Relaxed structures from a DFT study of an adlayer of NH2 on Ni(111)

They can include metastable forms and reference structures, such as a clean host or a free molecule. Learned potentials proposed many of the starting structures, and made any amorphous part.

A slab (H8N4Ni64, net moment 39.6 μB), relaxed in rev-vdW-DF2 with the first 32 atoms held:
76
Lattice="9.8909 0 0 -4.9455 8.5658 0 0 0 22.5" pbc="T T F"
Ni 0 0 6
Ni 2.473 0 6
Ni 4.946 0 6
Ni 7.418 0 6
Ni -1.236 2.141 6
Ni 1.236 2.141 6
Ni 3.709 2.141 6
Ni 6.182 2.141 6
Ni -2.473 4.283 6
Ni 0 4.283 6
Ni 2.473 4.283 6
Ni 4.946 4.283 6
Ni -3.709 6.424 6
Ni -1.236 6.424 6
Ni 1.236 6.424 6
Ni 3.709 6.424 6
Ni 0 1.428 8.019
Ni 2.473 1.428 8.019
Ni 4.946 1.428 8.019
Ni 7.418 1.428 8.019
Ni -1.236 3.569 8.019
Ni 1.236 3.569 8.019
Ni 3.709 3.569 8.019
Ni 6.182 3.569 8.019
Ni -2.473 5.71 8.019
Ni 0 5.71 8.019
Ni 2.473 5.71 8.019
Ni 4.946 5.71 8.019
Ni -3.709 7.852 8.019
Ni -1.236 7.852 8.019
Ni 1.236 7.852 8.019
Ni 3.709 7.852 8.019
Ni 3.704 0.71 10.031
Ni 6.21 0.7 10.027
Ni 8.667 0.711 10.038
Ni 0.011 2.865 10.021
Ni 2.478 2.858 10.025
Ni 4.949 2.857 10.022
Ni 7.428 2.874 10.014
Ni 1.244 4.987 10.043
Ni 6.189 4.985 10.034
Ni -2.456 7.132 10.028
Ni -0.011 7.122 10.017
Ni 2.477 7.143 10.015
Ni 4.942 7.144 10.005
Ni 1.243 0.683 10.075
Ni -1.226 4.99 10.133
Ni 3.714 4.965 10.076
Ni 6.143 6.458 11.931
Ni 5 0.033 11.965
Ni 1.254 2.103 11.969
Ni 3.718 2.144 11.999
Ni 6.187 2.113 11.958
Ni -1.229 2.201 11.962
Ni 3.704 6.398 11.958
Ni 1.241 6.479 11.965
Ni -1.237 6.452 12.147
Ni 2.474 0.007 12.151
Ni 7.43 0.024 12.156
Ni 9.876 0.019 12.15
Ni -2.475 4.292 12.156
Ni 0.013 4.302 12.16
Ni 2.481 4.291 12.157
Ni 4.944 4.285 12.153
N 1.251 4.214 13.63
N 6.179 4.197 13.627
N -1.766 7.56 13.629
N 3.711 8.529 13.637
H 6.156 3.345 14.197
H 1.271 3.37 14.21
H 1.237 5.03 14.25
H 3.693 7.686 14.218
H -1.032 8.003 14.191
H 8.661 0.782 14.254
H 6.164 5.001 14.262
H -2.47 7.179 14.27

A slab (H8N4Ni64, net moment 39.7 μB), relaxed in rev-vdW-DF2 with the first 32 atoms held:
76
Lattice="9.8909 0 0 -4.9455 8.5658 0 0 0 22.5" pbc="T T F"
Ni 0 0 6
Ni 2.473 0 6
Ni 4.946 0 6
Ni 7.418 0 6
Ni -1.236 2.141 6
Ni 1.236 2.141 6
Ni 3.709 2.141 6
Ni 6.182 2.141 6
Ni -2.473 4.283 6
Ni 0 4.283 6
Ni 2.473 4.283 6
Ni 4.946 4.283 6
Ni -3.709 6.424 6
Ni -1.236 6.424 6
Ni 1.236 6.424 6
Ni 3.709 6.424 6
Ni 0 1.428 8.019
Ni 2.473 1.428 8.019
Ni 4.946 1.428 8.019
Ni 7.418 1.428 8.019
Ni -1.236 3.569 8.019
Ni 1.236 3.569 8.019
Ni 3.709 3.569 8.019
Ni 6.182 3.569 8.019
Ni -2.473 5.71 8.019
Ni 0 5.71 8.019
Ni 2.473 5.71 8.019
Ni 4.946 5.71 8.019
Ni -3.709 7.852 8.019
Ni -1.236 7.852 8.019
Ni 1.236 7.852 8.019
Ni 3.709 7.852 8.019
Ni 1.23 0.703 10.022
Ni 6.196 0.708 10.037
Ni 2.484 2.846 10.037
Ni 0 2.859 10.016
Ni 4.942 2.853 10.016
Ni 7.424 2.866 10.022
Ni -1.223 4.991 10.037
Ni 3.703 4.986 10.022
Ni -2.476 7.136 10.016
Ni 0.006 7.149 10.022
Ni 2.473 7.142 10.016
Ni 4.957 7.129 10.037
Ni 3.74 0.724 10.073
Ni 8.661 0.682 10.073
Ni 1.243 4.965 10.073
Ni 6.213 5.007 10.073
Ni 2.514 0.023 11.966
Ni 1.193 2.115 11.964
Ni 8.656 2.093 11.966
Ni 6.183 2.192 11.964
Ni 4.987 4.306 11.966
Ni 1.237 6.376 11.966
Ni 3.665 6.398 11.964
Ni -1.236 6.475 11.964
Ni 7.401 0.003 12.149
Ni 3.698 2.155 12.149
Ni -0.017 4.285 12.149
Ni 6.17 6.438 12.149
Ni 4.952 0.021 12.154
Ni -2.466 4.304 12.154
Ni 2.458 4.266 12.154
Ni 4.931 8.549 12.154
N 3.14 3.24 13.633
N -1.236 4.223 13.632
N -4.28 7.522 13.633
N 1.237 8.51 13.633
H -1.234 3.377 14.212
H 3.872 3.66 14.214
H 1.238 7.666 14.215
H -3.549 7.942 14.215
H 6.178 0.761 14.252
H 2.431 2.834 14.252
H -1.239 5.038 14.254
H 4.9 7.117 14.251

A slab (H12N6Ni64, net moment 40.3 μB), relaxed in rev-vdW-DF2 with the first 32 atoms held:
82
Lattice="9.8909 0 0 -4.9455 8.5658 0 0 0 22.5" pbc="T T F"
Ni 0 0 6
Ni 2.473 0 6
Ni 4.946 0 6
Ni 7.418 0 6
Ni -1.236 2.141 6
Ni 1.236 2.141 6
Ni 3.709 2.141 6
Ni 6.182 2.141 6
Ni -2.473 4.283 6
Ni 0 4.283 6
Ni 2.473 4.283 6
Ni 4.946 4.283 6
Ni -3.709 6.424 6
Ni -1.236 6.424 6
Ni 1.236 6.424 6
Ni 3.709 6.424 6
Ni 0 1.428 8.019
Ni 2.473 1.428 8.019
Ni 4.946 1.428 8.019
Ni 7.418 1.428 8.019
Ni -1.236 3.569 8.019
Ni 1.236 3.569 8.019
Ni 3.709 3.569 8.019
Ni 6.182 3.569 8.019
Ni -2.473 5.71 8.019
Ni 0 5.71 8.019
Ni 2.473 5.71 8.019
Ni 4.946 5.71 8.019
Ni -3.709 7.852 8.019
Ni -1.236 7.852 8.019
Ni 1.236 7.852 8.019
Ni 3.709 7.852 8.019
Ni 1.259 0.693 10
Ni 6.18 0.729 10.03
Ni 8.667 0.733 10.001
Ni -0.016 2.854 10.023
Ni 2.5 2.85 10.03
Ni -1.226 4.99 10.041
Ni 1.243 5 10.04
Ni 6.176 4.976 10.031
Ni 0.001 7.132 10.041
Ni 2.489 7.113 10.025
Ni 4.929 7.129 10
Ni -2.452 7.155 10.023
Ni 3.733 0.712 10.069
Ni 4.953 2.851 10.125
Ni 7.415 2.868 10.07
Ni 3.707 4.976 10.069
Ni 1.19 2.086 11.904
Ni -3.717 6.493 11.904
Ni 2.554 8.537 11.905
Ni -4.937 8.561 11.98
Ni 2.469 0.007 12.143
Ni 3.736 2.098 12.142
Ni 8.661 2.119 12.146
Ni 6.218 2.169 12.145
Ni 0.046 4.25 12.061
Ni 2.428 4.241 12.075
Ni -2.467 4.343 12.076
Ni 4.915 4.281 12.146
Ni -1.271 6.403 12.06
Ni 3.735 6.422 12.143
Ni 1.254 6.466 12.063
Ni 0.068 8.531 12.075
N 3.043 1.077 13.634
N 7.451 2.085 13.638
N 1.224 4.2 13.62
N -1.899 5.41 13.62
N 4.371 5.391 13.638
N 0.705 7.507 13.62
H 3.762 0.662 14.234
H 7.464 1.253 14.236
H 2.319 1.483 14.233
H 7.447 2.914 14.24
H 1.172 3.374 14.223
H -1.178 4.979 14.21
H 1.234 5.04 14.21
H 3.65 4.979 14.238
H 5.085 5.814 14.239
H -2.59 5.868 14.221
H -0.029 7.095 14.209
H 1.442 7.881 14.225

A slab (H12N6Ni64, net moment 39.7 μB), relaxed in rev-vdW-DF2 with the first 32 atoms held:
82
Lattice="9.8909 0 0 -4.9455 8.5658 0 0 0 22.5" pbc="T T F"
Ni 0 0 6
Ni 2.473 0 6
Ni 4.946 0 6
Ni 7.418 0 6
Ni -1.236 2.141 6
Ni 1.236 2.141 6
Ni 3.709 2.141 6
Ni 6.182 2.141 6
Ni -2.473 4.283 6
Ni 0 4.283 6
Ni 2.473 4.283 6
Ni 4.946 4.283 6
Ni -3.709 6.424 6
Ni -1.236 6.424 6
Ni 1.236 6.424 6
Ni 3.709 6.424 6
Ni 0 1.428 8.019
Ni 2.473 1.428 8.019
Ni 4.946 1.428 8.019
Ni 7.418 1.428 8.019
Ni -1.236 3.569 8.019
Ni 1.236 3.569 8.019
Ni 3.709 3.569 8.019
Ni 6.182 3.569 8.019
Ni -2.473 5.71 8.019
Ni 0 5.71 8.019
Ni 2.473 5.71 8.019
Ni 4.946 5.71 8.019
Ni -3.709 7.852 8.019
Ni -1.236 7.852 8.019
Ni 1.236 7.852 8.019
Ni 3.709 7.852 8.019
Ni 1.247 0.709 10.024
Ni 3.691 0.721 10.017
Ni 6.21 0.721 10.018
Ni 8.654 0.709 10.024
Ni 4.952 2.84 9.985
Ni -1.232 4.992 10.04
Ni 1.244 4.992 10.041
Ni 3.687 5.002 10.002
Ni 6.215 5.001 10.003
Ni 0.006 7.13 9.99
Ni 0.007 2.825 10.064
Ni 2.469 2.86 10.095
Ni 7.436 2.86 10.093
Ni -2.462 7.143 10.088
Ni 2.476 7.144 10.087
Ni 4.953 7.097 10.051
Ni 4.951 0.007 11.893
Ni 4.952 4.296 11.86
Ni 4.953 8.49 11.929
Ni 0.008 4.203 11.968
Ni 2.464 0.007 12.126
Ni 7.441 0.008 12.126
Ni 8.662 2.118 12.149
Ni 3.765 2.175 12.064
Ni 6.144 2.176 12.064
Ni -2.459 4.291 12.132
Ni 2.476 4.292 12.134
Ni -3.694 6.397 12.134
Ni 3.711 6.397 12.133
Ni -1.18 6.466 12.067
Ni 1.197 6.466 12.066
Ni 1.246 2.118 12.15
N 1.85 1.039 13.636
N 8.056 1.04 13.634
N 4.956 2.12 13.62
N -3.083 5.341 13.633
N 3.106 5.343 13.634
N 0.01 6.378 13.615
H 1.152 0.604 14.247
H 8.754 0.603 14.244
H 4.955 1.263 14.184
H 2.56 1.491 14.22
H 7.347 1.492 14.22
H 0.008 5.515 14.172
H -2.367 5.788 14.214
H 2.389 5.791 14.213
H 4.952 2.917 14.265
H 3.816 4.945 14.256
H 6.101 4.935 14.253
H 0.013 7.179 14.255

A slab (H12N6Ni64, net moment 40.1 μB), relaxed in rev-vdW-DF2 with the first 32 atoms held:
82
Lattice="9.8909 0 0 -4.9455 8.5658 0 0 0 22.5" pbc="T T F"
Ni 0 0 6
Ni 2.473 0 6
Ni 4.946 0 6
Ni 7.418 0 6
Ni -1.236 2.141 6
Ni 1.236 2.141 6
Ni 3.709 2.141 6
Ni 6.182 2.141 6
Ni -2.473 4.283 6
Ni 0 4.283 6
Ni 2.473 4.283 6
Ni 4.946 4.283 6
Ni -3.709 6.424 6
Ni -1.236 6.424 6
Ni 1.236 6.424 6
Ni 3.709 6.424 6
Ni 0 1.428 8.019
Ni 2.473 1.428 8.019
Ni 4.946 1.428 8.019
Ni 7.418 1.428 8.019
Ni -1.236 3.569 8.019
Ni 1.236 3.569 8.019
Ni 3.709 3.569 8.019
Ni 6.182 3.569 8.019
Ni -2.473 5.71 8.019
Ni 0 5.71 8.019
Ni 2.473 5.71 8.019
Ni 4.946 5.71 8.019
Ni -3.709 7.852 8.019
Ni -1.236 7.852 8.019
Ni 1.236 7.852 8.019
Ni 3.709 7.852 8.019
Ni 1.231 0.691 10.02
Ni 3.733 0.709 10.05
Ni 6.191 0.702 10.014
Ni 2.493 2.835 9.98
Ni 7.439 2.844 10.02
Ni -0.017 2.866 10.032
Ni -1.225 5.005 10.031
Ni 1.233 4.991 10.004
Ni 3.734 5.01 10.015
Ni 6.183 5.004 10.043
Ni -2.465 7.156 10.036
Ni 8.652 0.698 10.066
Ni 4.939 2.87 10.066
Ni 0.007 7.13 10.057
Ni 2.487 7.117 10.083
Ni 4.954 7.146 10.093
Ni 1.244 2.177 11.893
Ni 2.501 4.223 11.897
Ni 6.195 2.185 11.962
Ni 7.437 4.223 11.96
Ni 9.874 0.021 12.133
Ni 2.499 0.077 12.072
Ni 3.732 2.139 12.134
Ni 8.653 2.139 12.141
Ni 0.019 4.259 12.121
Ni 4.957 4.268 12.145
Ni 1.249 6.316 12.071
Ni -1.27 6.442 12.061
Ni 3.736 6.382 12.133
Ni -3.648 6.482 12.072
Ni 2.436 8.521 12.079
Ni 0.065 8.554 12.066
N 6.187 0.008 13.625
N -0.569 1.117 13.629
N 3.053 1.117 13.629
N 0.658 5.295 13.626
N 4.34 5.325 13.635
N -2.449 6.363 13.614
H 3.797 0.731 14.221
H 8.615 0.689 14.236
H 6.215 0.852 14.208
H 0.124 1.587 14.219
H 2.356 1.568 14.229
H 1.349 4.844 14.233
H 3.644 4.882 14.242
H -2.483 5.503 14.176
H -0.091 5.686 14.208
H 5.057 5.761 14.222
H -2.452 7.179 14.234
H 1.244 7.742 14.222

A slab (H12N6Ni64, net moment 40.1 μB), relaxed in rev-vdW-DF2 with the first 32 atoms held:
82
Lattice="9.8909 0 0 -4.9455 8.5658 0 0 0 22.5" pbc="T T F"
Ni 0 0 6
Ni 2.473 0 6
Ni 4.946 0 6
Ni 7.418 0 6
Ni -1.236 2.141 6
Ni 1.236 2.141 6
Ni 3.709 2.141 6
Ni 6.182 2.141 6
Ni -2.473 4.283 6
Ni 0 4.283 6
Ni 2.473 4.283 6
Ni 4.946 4.283 6
Ni -3.709 6.424 6
Ni -1.236 6.424 6
Ni 1.236 6.424 6
Ni 3.709 6.424 6
Ni 0 1.428 8.019
Ni 2.473 1.428 8.019
Ni 4.946 1.428 8.019
Ni 7.418 1.428 8.019
Ni -1.236 3.569 8.019
Ni 1.236 3.569 8.019
Ni 3.709 3.569 8.019
Ni 6.182 3.569 8.019
Ni -2.473 5.71 8.019
Ni 0 5.71 8.019
Ni 2.473 5.71 8.019
Ni 4.946 5.71 8.019
Ni -3.709 7.852 8.019
Ni -1.236 7.852 8.019
Ni 1.236 7.852 8.019
Ni 3.709 7.852 8.019
Ni 3.715 0.707 9.991
Ni 7.422 2.842 10.023
Ni 2.454 2.858 10.023
Ni 4.98 2.86 10.03
Ni -1.207 4.979 10.027
Ni 3.717 4.972 9.992
Ni -2.471 7.138 10.042
Ni 0.016 7.134 10.033
Ni 2.461 7.137 9.996
Ni 4.973 7.154 10.004
Ni 1.245 0.724 10.088
Ni 6.184 0.712 10.069
Ni 8.664 0.695 10.086
Ni -0.008 2.838 10.069
Ni 1.243 4.991 10.095
Ni 6.178 5.012 10.061
Ni 3.728 2.15 11.898
Ni 3.733 6.417 11.861
Ni -2.478 4.329 11.967
Ni -1.22 6.358 11.963
Ni 4.899 0.023 12.06
Ni 2.525 0.053 12.069
Ni 8.584 2.104 12.087
Ni 1.216 2.157 12.13
Ni 6.182 2.161 12.12
Ni 2.554 4.31 12.078
Ni 4.966 4.291 12.121
Ni -3.693 6.429 12.145
Ni 1.239 6.413 12.122
Ni -4.924 8.539 12.126
Ni 2.471 8.474 12.076
Ni 0.001 4.272 12.156
N 7.387 2.165 13.63
N 0.638 3.215 13.637
N 3.751 4.247 13.629
N -4.317 7.49 13.634
N 1.871 7.456 13.63
N -1.227 8.531 13.618
H 7.354 1.333 14.227
H -0.081 2.795 14.233
H 7.37 3.006 14.216
H 3.796 3.395 14.199
H 1.358 3.656 14.218
H -1.247 7.67 14.178
H -3.6 7.935 14.215
H 1.127 7.863 14.206
H 3.732 0.77 14.251
H 3.829 5.044 14.269
H 2.547 7.001 14.251
H 4.858 7.101 14.256

A slab (H14N7Ni64, net moment 40.5 μB), relaxed in rev-vdW-DF2 with the first 32 atoms held:
85
Lattice="9.8909 0 0 -4.9455 8.5658 0 0 0 22.5" pbc="T T F"
Ni 0 0 6
Ni 2.473 0 6
Ni 4.946 0 6
Ni 7.418 0 6
Ni -1.236 2.141 6
Ni 1.236 2.141 6
Ni 3.709 2.141 6
Ni 6.182 2.141 6
Ni -2.473 4.283 6
Ni 0 4.283 6
Ni 2.473 4.283 6
Ni 4.946 4.283 6
Ni -3.709 6.424 6
Ni -1.236 6.424 6
Ni 1.236 6.424 6
Ni 3.709 6.424 6
Ni 0 1.428 8.019
Ni 2.473 1.428 8.019
Ni 4.946 1.428 8.019
Ni 7.418 1.428 8.019
Ni -1.236 3.569 8.019
Ni 1.236 3.569 8.019
Ni 3.709 3.569 8.019
Ni 6.182 3.569 8.019
Ni -2.473 5.71 8.019
Ni 0 5.71 8.019
Ni 2.473 5.71 8.019
Ni 4.946 5.71 8.019
Ni -3.709 7.852 8.019
Ni -1.236 7.852 8.019
Ni 1.236 7.852 8.019
Ni 3.709 7.852 8.019
Ni 3.714 0.703 9.988
Ni 2.455 2.856 10.018
Ni 4.984 2.859 10.024
Ni -1.212 4.984 10.043
Ni 3.722 4.971 9.988
Ni 2.451 7.141 9.986
Ni 4.969 7.154 9.987
Ni 1.245 0.719 10.078
Ni 6.18 0.713 10.066
Ni 8.655 0.7 10.075
Ni -0.01 2.832 10.055
Ni 7.422 2.865 10.052
Ni 1.248 4.994 10.074
Ni 6.187 5.005 10.07
Ni -2.462 7.134 10.052
Ni -0.002 7.124 10.063
Ni 3.716 6.421 11.848
Ni 3.733 2.151 11.89
Ni 4.895 0.029 12.062
Ni 2.523 0.063 12.065
Ni 1.229 2.138 12.117
Ni 8.588 2.092 12.085
Ni 6.187 2.162 12.116
Ni 0.076 4.229 12.082
Ni -2.471 4.342 12.073
Ni 2.559 4.307 12.073
Ni 4.953 4.287 12.106
Ni -1.21 6.35 12.069
Ni 1.256 6.41 12.106
Ni 6.121 6.471 12.067
Ni 2.461 8.474 12.068
Ni -4.94 8.557 12.106
N 3.712 0.041 13.622
N 7.392 2.105 13.629
N 0.658 3.196 13.633
N 3.755 4.253 13.627
N -1.86 5.363 13.624
N 1.866 7.446 13.626
N 5.543 7.508 13.627
H 3.733 0.861 14.235
H 7.345 1.262 14.21
H -0.053 2.746 14.219
H 7.371 2.942 14.221
H 3.808 3.406 14.205
H 1.399 3.594 14.217
H -1.143 4.931 14.216
H -2.592 5.79 14.201
H 2.535 6.982 14.248
H 4.792 7.189 14.247
H -1.249 7.756 14.197
H 1.111 7.84 14.199
H -3.641 7.985 14.197
H 3.841 5.058 14.256

A slab (H14N7Ni64, net moment 40.5 μB), relaxed in rev-vdW-DF2 with the first 32 atoms held:
85
Lattice="9.8909 0 0 -4.9455 8.5658 0 0 0 22.5" pbc="T T F"
Ni 0 0 6
Ni 2.473 0 6
Ni 4.946 0 6
Ni 7.418 0 6
Ni -1.236 2.141 6
Ni 1.236 2.141 6
Ni 3.709 2.141 6
Ni 6.182 2.141 6
Ni -2.473 4.283 6
Ni 0 4.283 6
Ni 2.473 4.283 6
Ni 4.946 4.283 6
Ni -3.709 6.424 6
Ni -1.236 6.424 6
Ni 1.236 6.424 6
Ni 3.709 6.424 6
Ni 0 1.428 8.019
Ni 2.473 1.428 8.019
Ni 4.946 1.428 8.019
Ni 7.418 1.428 8.019
Ni -1.236 3.569 8.019
Ni 1.236 3.569 8.019
Ni 3.709 3.569 8.019
Ni 6.182 3.569 8.019
Ni -2.473 5.71 8.019
Ni 0 5.71 8.019
Ni 2.473 5.71 8.019
Ni 4.946 5.71 8.019
Ni -3.709 7.852 8.019
Ni -1.236 7.852 8.019
Ni 1.236 7.852 8.019
Ni 3.709 7.852 8.019
Ni 1.232 0.688 10.014
Ni 3.735 0.71 10.047
Ni 6.19 0.724 10.042
Ni 2.498 2.837 9.973
Ni 7.433 2.849 10.037
Ni -0.014 2.868 10.017
Ni 1.222 4.995 9.995
Ni 3.73 5.011 9.998
Ni -2.465 7.154 10.035
Ni 8.649 0.691 10.051
Ni 4.947 2.864 10.072
Ni -1.244 4.995 10.064
Ni 6.192 5.001 10.056
Ni 0.001 7.131 10.056
Ni 2.476 7.121 10.072
Ni 4.954 7.141 10.082
Ni 1.256 2.176 11.883
Ni 2.483 4.231 11.885
Ni 9.884 0.001 12.117
Ni 2.503 0.081 12.069
Ni -1.165 2.097 12.071
Ni 3.716 2.144 12.119
Ni 6.2 2.195 12.067
Ni 7.446 4.211 12.067
Ni 0.033 4.255 12.109
Ni 4.882 4.313 12.071
Ni 1.236 6.317 12.064
Ni -1.277 6.448 12.065
Ni 3.719 6.402 12.114
Ni -3.65 6.493 12.072
Ni 2.437 8.51 12.076
Ni 0.065 8.557 12.066
N -0.552 1.089 13.625
N 3.055 1.133 13.628
N 6.804 3.211 13.622
N 0.652 5.285 13.624
N 4.31 5.348 13.626
N -2.458 6.436 13.622
N 1.244 8.517 13.623
H 8.639 0.634 14.221
H 3.804 0.754 14.218
H 6.215 0.789 14.214
H 0.174 1.495 14.221
H 2.365 1.593 14.228
H 7.527 2.791 14.215
H 6.069 3.632 14.2
H 1.339 4.832 14.234
H 3.583 4.964 14.237
H -2.488 5.585 14.196
H -0.105 5.667 14.203
H 5.017 5.814 14.205
H -2.449 7.267 14.221
H 1.232 7.674 14.206

A slab (H14N7Ni64, net moment 40.7 μB), relaxed in rev-vdW-DF2 with the first 32 atoms held:
85
Lattice="9.8909 0 0 -4.9455 8.5658 0 0 0 22.5" pbc="T T F"
Ni 0 0 6
Ni 2.473 0 6
Ni 4.946 0 6
Ni 7.418 0 6
Ni -1.236 2.141 6
Ni 1.236 2.141 6
Ni 3.709 2.141 6
Ni 6.182 2.141 6
Ni -2.473 4.283 6
Ni 0 4.283 6
Ni 2.473 4.283 6
Ni 4.946 4.283 6
Ni -3.709 6.424 6
Ni -1.236 6.424 6
Ni 1.236 6.424 6
Ni 3.709 6.424 6
Ni 0 1.428 8.019
Ni 2.473 1.428 8.019
Ni 4.946 1.428 8.019
Ni 7.418 1.428 8.019
Ni -1.236 3.569 8.019
Ni 1.236 3.569 8.019
Ni 3.709 3.569 8.019
Ni 6.182 3.569 8.019
Ni -2.473 5.71 8.019
Ni 0 5.71 8.019
Ni 2.473 5.71 8.019
Ni 4.946 5.71 8.019
Ni -3.709 7.852 8.019
Ni -1.236 7.852 8.019
Ni 1.236 7.852 8.019
Ni 3.709 7.852 8.019
Ni 1.262 0.7 10.037
Ni 3.717 0.722 10.047
Ni 6.167 0.702 10.032
Ni 8.665 0.722 10.018
Ni 0.002 2.84 10.05
Ni 4.959 2.849 10.031
Ni 7.42 2.869 10.029
Ni -1.225 4.985 10.029
Ni 1.24 4.986 10
Ni -0.017 7.138 10.041
Ni 2.496 7.125 10.01
Ni 4.945 7.149 10.042
Ni 2.472 2.849 10.055
Ni 3.711 4.99 10.063
Ni 6.171 4.996 10.052
Ni -2.48 7.123 10.058
Ni 1.268 6.468 11.946
Ni 2.468 8.523 11.942
Ni 0.069 4.271 12.05
Ni 0.018 0.064 12.06
Ni 1.258 2.08 12.061
Ni 6.248 2.115 12.052
Ni 3.751 2.188 12.061
Ni 8.614 2.171 12.055
Ni 4.951 4.229 12.063
Ni -2.448 4.336 12.055
Ni 2.429 4.332 12.059
Ni -1.215 6.356 12.064
Ni 3.71 6.468 12.126
Ni 6.11 6.458 12.067
Ni -2.378 8.55 12.068
Ni 0.024 8.544 12.133
N 0.628 1.082 13.618
N 7.427 2.064 13.609
N 4.331 3.215 13.621
N 1.242 4.332 13.615
N -1.862 5.348 13.616
N 4.927 6.433 13.625
N -1.201 8.532 13.629
H 1.354 0.659 14.206
H 3.796 0.806 14.216
H 7.398 1.212 14.18
H -0.104 1.502 14.2
H 5.059 2.805 14.216
H 7.41 2.889 14.219
H 1.243 3.495 14.208
H 3.59 3.626 14.199
H -1.14 4.927 14.21
H 1.258 5.173 14.203
H 4.866 5.585 14.198
H -2.601 5.767 14.191
H 4.907 7.265 14.223
H -1.191 7.692 14.214

A slab (H14N7Ni64, net moment 40.5 μB), relaxed in rev-vdW-DF2 with the first 32 atoms held:
85
Lattice="9.8909 0 0 -4.9455 8.5658 0 0 0 22.5" pbc="T T F"
Ni 0 0 6
Ni 2.473 0 6
Ni 4.946 0 6
Ni 7.418 0 6
Ni -1.236 2.141 6
Ni 1.236 2.141 6
Ni 3.709 2.141 6
Ni 6.182 2.141 6
Ni -2.473 4.283 6
Ni 0 4.283 6
Ni 2.473 4.283 6
Ni 4.946 4.283 6
Ni -3.709 6.424 6
Ni -1.236 6.424 6
Ni 1.236 6.424 6
Ni 3.709 6.424 6
Ni 0 1.428 8.019
Ni 2.473 1.428 8.019
Ni 4.946 1.428 8.019
Ni 7.418 1.428 8.019
Ni -1.236 3.569 8.019
Ni 1.236 3.569 8.019
Ni 3.709 3.569 8.019
Ni 6.182 3.569 8.019
Ni -2.473 5.71 8.019
Ni 0 5.71 8.019
Ni 2.473 5.71 8.019
Ni 4.946 5.71 8.019
Ni -3.709 7.852 8.019
Ni -1.236 7.852 8.019
Ni 1.236 7.852 8.019
Ni 3.709 7.852 8.019
Ni 1.239 0.676 10.023
Ni 6.195 0.707 10.033
Ni 8.655 0.723 10.028
Ni -0.008 2.858 9.989
Ni 2.484 2.855 10
Ni 7.405 2.857 10.049
Ni 3.718 4.975 10.035
Ni 6.188 5.014 10.031
Ni -2.441 7.131 10.05
Ni 0.014 7.146 10.05
Ni 2.459 7.123 10.03
Ni 4.953 7.135 10.02
Ni 3.704 0.716 10.074
Ni 4.952 2.85 10.051
Ni -1.231 4.992 10.057
Ni 1.247 4.987 10.085
Ni 1.241 2.097 11.892
Ni 3.702 6.376 11.94
Ni -1.22 2.187 12.048
Ni 9.848 0.027 12.059
Ni 4.976 0.056 12.066
Ni 6.196 2.086 12.061
Ni 3.64 2.163 12.07
Ni 0.02 4.2 12.062
Ni 2.498 4.264 12.124
Ni 5.005 4.346 12.07
Ni 7.375 4.321 12.056
Ni -1.141 6.419 12.073
Ni 1.263 6.396 12.129
Ni -3.676 6.502 12.066
Ni 2.533 8.53 12.051
Ni -2.469 8.561 12.122
N 5.573 1.08 13.623
N -0.591 3.168 13.616
N 3.079 3.197 13.63
N 6.197 4.297 13.618
N 0.04 6.389 13.63
N -3.088 7.518 13.629
N 3.712 8.475 13.608
H 6.284 0.639 14.215
H 8.624 0.734 14.218
H 4.822 1.473 14.2
H 0.103 2.722 14.225
H 2.35 2.82 14.243
H 6.176 3.443 14.187
H -1.319 3.599 14.197
H 3.795 3.65 14.209
H 6.216 5.127 14.218
H 0.067 5.546 14.212
H -2.333 7.139 14.211
H 0.096 7.225 14.221
H 3.696 7.623 14.18
H -3.804 7.953 14.217

A slab (H16N8Ni64, net moment 41.1 μB), relaxed in rev-vdW-DF2 with the first 32 atoms held:
88
Lattice="9.8909 0 0 -4.9455 8.5658 0 0 0 22.5" pbc="T T F"
Ni 0 0 6
Ni 2.473 0 6
Ni 4.946 0 6
Ni 7.418 0 6
Ni -1.236 2.141 6
Ni 1.236 2.141 6
Ni 3.709 2.141 6
Ni 6.182 2.141 6
Ni -2.473 4.283 6
Ni 0 4.283 6
Ni 2.473 4.283 6
Ni 4.946 4.283 6
Ni -3.709 6.424 6
Ni -1.236 6.424 6
Ni 1.236 6.424 6
Ni 3.709 6.424 6
Ni 0 1.428 8.019
Ni 2.473 1.428 8.019
Ni 4.946 1.428 8.019
Ni 7.418 1.428 8.019
Ni -1.236 3.569 8.019
Ni 1.236 3.569 8.019
Ni 3.709 3.569 8.019
Ni 6.182 3.569 8.019
Ni -2.473 5.71 8.019
Ni 0 5.71 8.019
Ni 2.473 5.71 8.019
Ni 4.946 5.71 8.019
Ni -3.709 7.852 8.019
Ni -1.236 7.852 8.019
Ni 1.236 7.852 8.019
Ni 3.709 7.852 8.019
Ni 1.241 0.725 10.026
Ni 3.708 0.7 10.047
Ni 6.174 0.71 10.048
Ni 8.67 0.704 10.027
Ni 2.488 2.845 10.027
Ni 7.417 2.841 10.047
Ni -0.008 2.852 10.048
Ni 4.949 2.866 10.026
Ni -1.232 5.008 10.027
Ni 1.235 4.983 10.048
Ni 3.701 4.993 10.048
Ni 6.198 4.987 10.027
Ni -2.481 7.135 10.048
Ni 0.016 7.128 10.027
Ni 2.477 7.149 10.027
Ni 4.944 7.124 10.047
Ni 3.78 2.131 12.05
Ni -2.402 4.273 12.05
Ni 1.307 6.414 12.05
Ni -4.875 8.556 12.05
Ni 2.431 0.029 12.054
Ni 7.451 0.054 12.051
Ni 8.666 2.079 12.054
Ni 1.269 2.195 12.052
Ni 6.14 2.171 12.053
Ni 2.484 4.22 12.054
Ni -0.041 4.312 12.054
Ni 4.978 4.337 12.051
Ni 6.193 6.362 12.054
Ni -1.204 6.478 12.051
Ni 3.668 6.454 12.054
Ni 0.011 8.503 12.054
N 8.04 1.071 13.616
N 4.956 2.13 13.616
N 1.859 3.213 13.616
N -1.226 4.271 13.616
N 5.568 5.353 13.616
N 2.483 6.413 13.616
N -0.614 7.496 13.616
N -3.699 8.553 13.616
H 8.77 0.658 14.206
H 1.255 0.825 14.207
H 4.939 1.283 14.194
H 7.299 1.481 14.193
H 2.59 2.799 14.205
H 4.964 2.969 14.205
H -1.243 3.424 14.193
H 1.119 3.622 14.195
H 6.298 4.939 14.205
H -1.218 5.109 14.206
H 2.466 5.566 14.194
H 4.827 5.763 14.194
H 0.117 7.083 14.205
H 2.491 7.251 14.206
H -3.716 7.705 14.192
H -1.354 7.906 14.194
